Relaxed structures from a DFT study of an O vacancy near the interface of monoclinic HfO2(001) on amorphous SiO2

They can include metastable forms and reference structures, such as a clean host or a free molecule. Learned potentials proposed many of the starting structures, and made any amorphous part.

A periodic cell (Hf100O355Si78, charge -2), relaxed in HSE06:
533
Lattice="11.5873 11.5557 0 -11.3424 11.5557 0 0 0 26.6217" pbc="T T T"
O -0.962 1.831 0.115
O 0.525 4.086 0.062
O 2.873 8.65 0.089
O -3.526 8.841 0.103
O 7.937 8.835 0.11
O -8.006 11.333 0.097
O 3.455 11.335 0.087
O -0.844 13.392 0.106
O 0.645 15.646 0.058
O 2.994 20.21 0.091
O 1.172 6.74 0.208
O 1.299 18.298 0.217
O -5.177 15.721 0.32
O 6.287 15.721 0.31
O -1.833 5.306 0.521
O 0.584 9.315 0.507
O -8.565 13.864 0.515
O 2.899 13.866 0.507
O -1.714 16.862 0.524
O 0.707 20.871 0.523
O -3.886 11.824 0.615
O 7.577 11.823 0.617
Hf -5.775 11.417 0.694
Hf 5.686 11.416 0.699
O -6.016 7.037 0.751
O 5.446 7.036 0.759
Hf 3.54 6.794 0.968
Hf -1.468 9.024 0.977
Hf 3.665 18.351 0.957
Hf -1.35 20.576 0.992
Hf 0.784 2.24 1.239
Hf 0.904 13.799 1.23
Hf -3.704 4.494 1.26
Hf -3.583 16.053 1.273
Hf -2.222 12.358 1.416
Hf 9.242 12.35 1.418
Hf -6.608 14.761 1.409
Hf 4.854 14.762 1.398
Hf 0.13 5.595 1.597
Hf -9.058 10.107 1.563
Hf 2.406 10.11 1.554
Hf 0.244 17.154 1.601
Hf -4.646 7.998 1.684
Hf 6.815 7.997 1.692
O 3.626 4.912 1.765
O -10.143 11.88 1.783
O 1.315 11.881 1.767
O 8.44 14.248 1.815
O -3.028 14.25 1.822
O 3.741 16.471 1.754
O -5.607 9.742 1.888
O 5.863 9.745 1.895
O -0.839 7.36 1.999
O -0.72 18.917 2.015
O -1.342 10.698 2.388
O 10.127 10.696 2.4
O -5.873 13.007 2.362
O 5.592 13.011 2.353
O -3.723 6.175 2.464
O 1.027 15.342 2.545
O -3.603 17.734 2.475
O 0.909 3.784 2.552
O -8.181 8.363 2.565
O 3.286 8.368 2.563
O -0.641 1.751 2.746
O -2.849 8.675 2.718
O 8.612 8.674 2.726
O -0.525 13.31 2.734
O 1.686 6.277 2.813
O -7.606 10.969 2.785
O 3.86 10.973 2.772
O -5.041 15.578 2.839
O 6.427 15.578 2.827
O 1.798 17.833 2.823
O -1.138 5.126 3.229
O -7.797 14.418 3.23
O 3.672 14.424 3.22
O -1.026 16.681 3.23
O 1.247 9.751 3.257
O -3.202 12.122 3.283
O 8.262 12.119 3.281
O 1.371 21.302 3.273
O -5.581 7.588 3.486
O 5.878 7.589 3.494
Hf 2.626 4.631 3.713
Hf -1.967 6.982 3.719
Hf -11.126 11.566 3.666
Hf 0.339 11.569 3.655
Hf -4.194 13.858 3.71
Hf 7.275 13.857 3.701
Hf 2.743 16.183 3.702
Hf -1.863 18.535 3.738
Hf -6.629 9.358 3.754
Hf 4.836 9.364 3.76
Hf -7.372 12.619 4.042
Hf 4.096 12.619 4.034
Hf 1.775 7.945 4.136
Hf -2.801 10.309 4.104
Hf 8.662 10.306 4.118
Hf 1.885 19.495 4.144
Hf -0.598 3.365 4.175
Hf -5.143 5.696 4.187
Hf -0.491 14.919 4.168
Hf -5.032 17.258 4.207
O -9.403 12.35 4.415
O 2.057 12.371 4.387
O -2.601 3.045 4.51
O 4.319 5.39 4.497
O -4.813 10.033 4.46
O 6.655 10.03 4.467
O -2.49 14.605 4.515
O 4.448 16.955 4.474
O -0.237 7.57 4.557
O -0.119 19.115 4.574
O -0.925 10.577 5.032
O 10.549 10.569 5.044
O -5.481 12.881 5.037
O 5.983 12.901 5.023
O 1.32 3.649 5.108
O -3.239 5.948 5.116
O 1.426 15.213 5.095
O -3.132 17.498 5.129
O -7.823 8.264 5.156
O 3.642 8.269 5.157
O -0.302 1.482 5.34
O 4.382 10.744 5.339
O -0.19 13.04 5.324
O 2.066 6.096 5.411
O -2.502 8.4 5.372
O -7.085 10.731 5.35
O -4.737 15.344 5.396
O 6.742 15.355 5.384
O 2.196 17.644 5.412
O -2.389 19.956 5.382
O 1.361 8.994 5.888
O -3.193 11.314 5.915
O 8.285 11.32 5.916
O -7.745 13.612 5.901
O 3.716 13.619 5.888
O 1.482 20.533 5.92
O -0.955 4.391 5.96
O -5.502 6.609 6.044
O -0.845 15.95 5.959
O 5.946 6.609 6.059
Hf 1.599 1.747 6.301
Hf -0.596 8.63 6.348
Hf -5.185 10.97 6.303
Hf 6.286 10.951 6.324
Hf 1.715 13.308 6.28
Hf -2.971 4.063 6.359
Hf 3.917 6.375 6.414
Hf -2.868 15.64 6.368
Hf 4.056 17.921 6.378
Hf -0.501 20.177 6.359
Hf -1.449 11.997 6.708
Hf 10.029 11.985 6.715
Hf -6.029 14.324 6.741
Hf 5.445 14.313 6.713
Hf 0.795 5.08 6.813
Hf -3.752 7.356 6.8
Hf -8.362 9.66 6.751
Hf 3.108 9.672 6.761
Hf 0.895 16.63 6.797
Hf -3.693 18.946 6.865
O -9.322 11.45 7.046
O 2.113 11.462 6.995
O -4.741 9.134 7.103
O 6.728 9.163 7.138
O -2.383 13.807 7.131
O 9.099 13.801 7.137
O 4.497 16.103 7.128
O 4.383 4.545 7.163
O -0.151 6.86 7.226
O -0.016 18.42 7.244
O -0.621 10.298 7.623
O 6.343 12.623 7.643
O -0.461 21.843 7.637
O 1.648 3.351 7.719
O -5.139 12.609 7.659
O 1.778 14.917 7.702
O -2.894 5.658 7.766
O -7.459 7.962 7.762
O 3.988 7.987 7.754
O -2.765 17.218 7.788
O 0.106 1.286 7.95
O -6.678 10.519 7.931
O 4.788 10.562 7.911
O 0.204 12.867 7.926
O 2.463 5.916 8.04
O -2.103 8.195 8.034
O -4.324 15.186 8.003
O 7.149 15.185 7.987
O 2.579 17.474 8.035
O -1.977 19.751 8.043
O 1.919 9.335 8.439
O -2.528 11.646 8.513
O 8.942 11.641 8.499
O -7.081 13.977 8.537
O 4.413 14.003 8.513
O 2.131 20.851 8.504
O -0.306 4.707 8.621
O -0.183 16.264 8.615
O -4.795 7.038 8.673
O 6.653 7.029 8.707
Hf 1.073 11.13 8.847
Hf -5.794 8.808 8.941
Hf -10.387 11.103 8.88
Hf -3.436 13.437 8.909
Hf 8.013 13.418 8.902
Hf 3.324 4.226 9.004
Hf 3.457 15.76 8.966
Hf -1.199 6.527 9.084
Hf 5.567 8.864 9.101
Hf -1.118 18.065 9.077
Hf 4.794 12.136 9.277
Hf -6.646 12.156 9.29
Hf 0.155 2.892 9.379
Hf -4.351 5.206 9.431
Hf -2.085 9.84 9.352
Hf 9.344 9.849 9.367
Hf 0.285 14.447 9.371
Hf 2.586 7.676 9.484
Hf -4.26 16.783 9.465
Hf 2.615 19.103 9.457
O 2.773 11.943 9.571
O -4.072 9.533 9.728
O 7.382 9.547 9.739
O -8.638 11.788 9.674
O 5.228 16.457 9.849
O -1.833 2.43 9.865
O 0.533 7.12 9.913
O -1.702 13.999 9.862
O -6.231 16.365 9.893
O 0.662 18.639 9.927
O -0.216 10.152 10.186
O 6.681 12.372 10.24
O -0.081 21.657 10.198
O 2.014 3.144 10.311
O -4.761 12.393 10.252
O 2.139 14.766 10.292
O -2.494 5.373 10.397
O 4.5 7.518 10.395
O -7.033 7.739 10.386
O -2.367 16.918 10.412
O 0.458 0.971 10.543
O -6.323 10.224 10.515
O 0.565 12.564 10.548
O -3.992 14.822 10.544
O 7.455 14.835 10.519
O 2.973 17.163 10.634
O 2.834 5.538 10.663
O -1.777 7.913 10.733
O -1.637 19.436 10.737
O 4.429 13.224 11.035
O 2.101 8.794 11.131
O -2.497 10.953 11.134
O 8.979 10.963 11.106
O -7.027 13.163 11.076
O 2.237 20.379 11.107
O -0.216 3.857 11.255
O -0.086 15.426 11.255
O -4.737 6.123 11.503
Hf -9.029 12.749 11.524
Hf 2.445 12.762 11.498
O -4.597 17.628 11.545
Hf -2.252 3.614 11.579
Hf -4.398 10.449 11.601
Hf 7.054 10.353 11.64
Hf -2.12 15.17 11.584
Hf 4.849 17.468 11.618
Hf 4.716 5.9 11.657
Hf 0.159 8.224 11.698
Hf 3.968 9.462 11.706
Hf 0.236 19.793 11.705
Hf -0.701 11.512 11.826
Hf 10.743 11.512 11.819
Hf 6.247 13.716 11.773
Hf -5.212 13.75 11.799
Hf -7.609 9.456 11.894
Hf 1.561 4.573 12.045
Hf 1.681 16.146 12.014
O 3.073 11.132 12.205
Hf -3.03 7.028 12.365
O -3.931 8.753 12.376
O -8.437 11.127 12.357
Hf -2.909 18.54 12.404
O 7.682 8.751 12.493
O -6.325 15.369 12.537
O 5.149 15.418 12.475
O 1.462 6.831 12.586
O 1.594 18.417 12.571
O -0.438 9.817 12.696
O -0.32 21.378 12.714
O -1.703 13.181 12.805
O 9.76 13.187 12.797
O 2.667 14.45 12.827
O 2.536 2.858 12.856
O 4.042 7.65 12.92
O -4.143 12.214 12.884
O 7.316 12.209 12.874
O -7.453 7.699 12.998
O 5.439 10.513 13.028
O -3.723 14.612 13.05
O 7.737 14.609 13.021
O -2.13 4.935 13.083
O -6.002 10.479 13.092
O 0.833 12.201 13.144
O -1.962 16.455 13.109
O -0.975 7.049 13.177
O -10.654 12.187 13.151
O -0.839 18.595 13.191
O 3.275 5.355 13.306
O 3.424 16.933 13.268
Si 4.123 14.671 13.511
Si 2.752 6.88 13.556
O -6.578 13.115 13.618
Si -3.092 13.244 13.643
O 4.907 13.163 13.565
Si 8.361 13.239 13.624
Si -7.356 14.623 13.558
Si 2.849 18.421 13.582
O 0.454 4.739 13.662
O 0.628 16.315 13.665
Si -0.884 5.559 13.928
Si -0.728 17.106 13.945
Si -6.312 11.576 14.238
Si 5.144 11.609 14.181
O 1.608 9.844 14.263
O 1.728 21.347 14.269
O -3.388 6.922 14.36
O -3.249 18.401 14.399
Si -10.645 11.248 14.451
Si 0.824 11.286 14.46
O 2.351 7.429 15.034
O 3.894 11.107 15.027
O 4.016 15.051 15.037
O -7.531 11.001 15.091
O -0.682 11.01 15.052
O 10.788 10.98 15.066
O -7.48 15.012 15.079
O 2.439 18.936 15.066
O -3.149 13.217 15.27
O 8.306 13.219 15.252
O -5.211 11.781 15.394
O 6.235 11.788 15.357
O -1.071 5.357 15.534
Si 1.648 8.807 15.509
Si 1.739 20.323 15.533
O -2.475 9.083 15.572
O 8.969 9.057 15.584
O -0.901 16.906 15.552
O -9.831 11.93 15.704
O 1.61 11.965 15.731
Si -3.229 7.644 15.765
Si -3.105 19.162 15.784
O 0.107 8.643 15.958
Si -1.085 9.755 16.003
O 0.196 20.159 15.956
Si -0.983 21.285 16.009
Si -4.456 12.923 16.228
Si 6.996 12.918 16.202
Si -8.574 11.094 16.297
Si 2.898 11.138 16.274
O 6.78 7.818 16.431
O -4.685 7.861 16.415
O -5.348 14.275 16.441
O 6.11 14.274 16.431
Si -6.745 15.111 16.492
Si 4.722 15.123 16.468
O -9.022 9.57 16.687
O 2.491 9.604 16.657
O 4.765 5.134 16.772
O 4.889 16.701 16.763
O -2.447 6.861 16.985
O -2.309 18.396 17.005
Si -1.22 5.82 17.066
Si -1.073 17.367 17.082
O -1.207 10.306 17.504
O 10.256 10.286 17.509
O 3.537 11.882 17.548
O -7.804 14.511 17.542
O 3.646 14.526 17.505
O 0.141 6.539 17.569
O -7.949 11.858 17.565
O 0.278 18.096 17.594
O -6.884 7.692 17.651
O 4.572 7.687 17.651
O -4.139 12.322 17.697
O 7.322 12.307 17.665
Si -5.377 8.306 17.782
Si 6.081 8.293 17.783
Si 4.194 6.13 17.917
O -5.155 9.892 17.89
O 6.311 9.88 17.872
Si 4.326 17.689 17.918
O 2.615 5.98 18.118
O 2.75 17.54 18.139
O -1.451 4.654 18.217
O -1.303 16.196 18.226
Si -8.272 13.224 18.374
Si 3.201 13.244 18.358
O 1.497 1.698 18.7
Si -4.427 11.075 18.716
Si 7.034 11.069 18.692
O 1.629 13.262 18.698
Si 1.194 6.35 18.765
Si 1.33 17.907 18.791
Si -1.39 10.577 19.065
Si 10.068 10.568 19.068
O -4.808 7.681 19.18
O 6.642 7.681 19.19
O 5.108 17.198 19.243
O 4.966 5.645 19.251
O -2.987 10.681 19.363
O 8.47 10.679 19.353
O -0.596 11.926 19.444
O 10.862 11.917 19.446
O 1.323 7.698 19.628
O 1.455 19.258 19.647
Si -0.756 4.363 19.683
O 0.652 5.162 19.718
O -7.377 13.251 19.701
O 4.102 13.279 19.681
Si -0.622 15.917 19.699
O 0.784 16.721 19.744
Si 0.384 1.454 19.851
O -0.707 9.383 19.927
O -5.495 11.384 19.886
O 5.964 11.392 19.857
Si 0.518 13.011 19.851
O -0.592 20.933 19.935
O -0.448 2.818 19.999
Si -5.325 6.421 20.045
O -0.309 14.376 20.021
Si 6.127 6.418 20.051
O -4.086 5.442 20.318
O -3.976 16.994 20.318
O 1.835 10.104 20.45
Si 0.735 8.904 20.495
O -9.641 10.111 20.462
Si 0.851 20.462 20.507
Si -6.519 12.327 20.695
Si 4.951 12.34 20.671
O -1.674 4.851 20.926
O -1.558 16.407 20.927
O -10.154 12.541 21.2
O 1.321 12.534 21.196
O -6.011 6.819 21.468
O 5.447 6.817 21.475
O 3.817 11.533 21.539
O -5.518 13.274 21.522
O 5.958 13.276 21.505
Si -3.025 16.566 21.55
Si -3.14 5.011 21.551
Si -9.263 11.224 21.59
Si 2.215 11.218 21.577
O -7.657 11.526 21.563
O 0.559 8.469 22.049
O -6.127 15.753 21.997
O 5.343 15.754 21.987
O 7.867 15.151 22.149
O 0.674 20.027 22.06
O -3.603 15.15 22.151
Si -5.103 14.558 22.383
Si 6.365 14.558 22.373
Si 5.025 5.703 22.571
Si 5.152 17.26 22.562
O -3.173 6.199 22.674
O -3.058 17.755 22.672
O -9.749 10.599 23.024
O 1.736 10.59 23.012
O 3.536 5.834 23.115
O 3.661 17.389 23.105
Si 0.754 9.326 23.406
Si 0.865 20.885 23.417
O -5.461 5.849 23.841
O -5.34 17.405 23.848
O -0.681 9.823 23.932
O -5.285 14.031 23.909
O 6.176 14.029 23.898
O -0.572 21.372 23.942
Si -4.068 6.619 23.979
Si -3.947 18.177 23.98
O -4.35 8.179 24.246
O 7.114 8.181 24.248
O -1.207 12.258 24.33
O 10.258 12.253 24.341
O -0.227 2.979 24.429
O 1.708 4.668 24.37
O -0.107 14.542 24.423
O 1.83 16.23 24.366
O -3.177 10.408 24.485
O 8.28 10.412 24.499
Si 3.213 5.179 24.573
O 1.333 8.406 24.596
O -7.811 12.996 24.597
O 3.65 12.999 24.588
Si 3.336 16.738 24.563
O 1.449 19.967 24.606
O -0.752 5.496 24.76
Si -1.652 10.765 24.795
Si 9.806 10.763 24.808
O -0.63 17.059 24.762
Si -6.536 13.994 24.912
Si 4.927 13.995 24.904
O -7.196 15.454 24.926
O 4.269 15.457 24.919
Si 0.331 4.354 25.077
Si 0.453 15.915 25.074
Si -0.366 1.606 25.221
Si -0.247 13.167 25.212
O -3.31 6.035 25.285
Si -4.188 9.422 25.295
Si 7.272 9.419 25.304
O -3.187 17.595 25.285
O 3.439 6.221 25.721
O -5.514 10.213 25.713
O 5.945 10.206 25.722
O -10.207 12.622 25.672
O 1.254 12.63 25.663
O 3.564 17.783 25.71
Si -1.777 6.218 25.775
Si -1.656 17.776 25.779
O -1.323 7.724 26.001
Si -8.576 12.657 25.991
Si 2.887 12.66 25.982
O -1.195 19.279 26.014
Si 1.377 8.22 26.197
Si 1.495 19.778 26.206
O -1.489 10.759 26.407
O 9.973 10.757 26.42
O -6.132 13.399 26.379
O 5.331 13.399 26.371
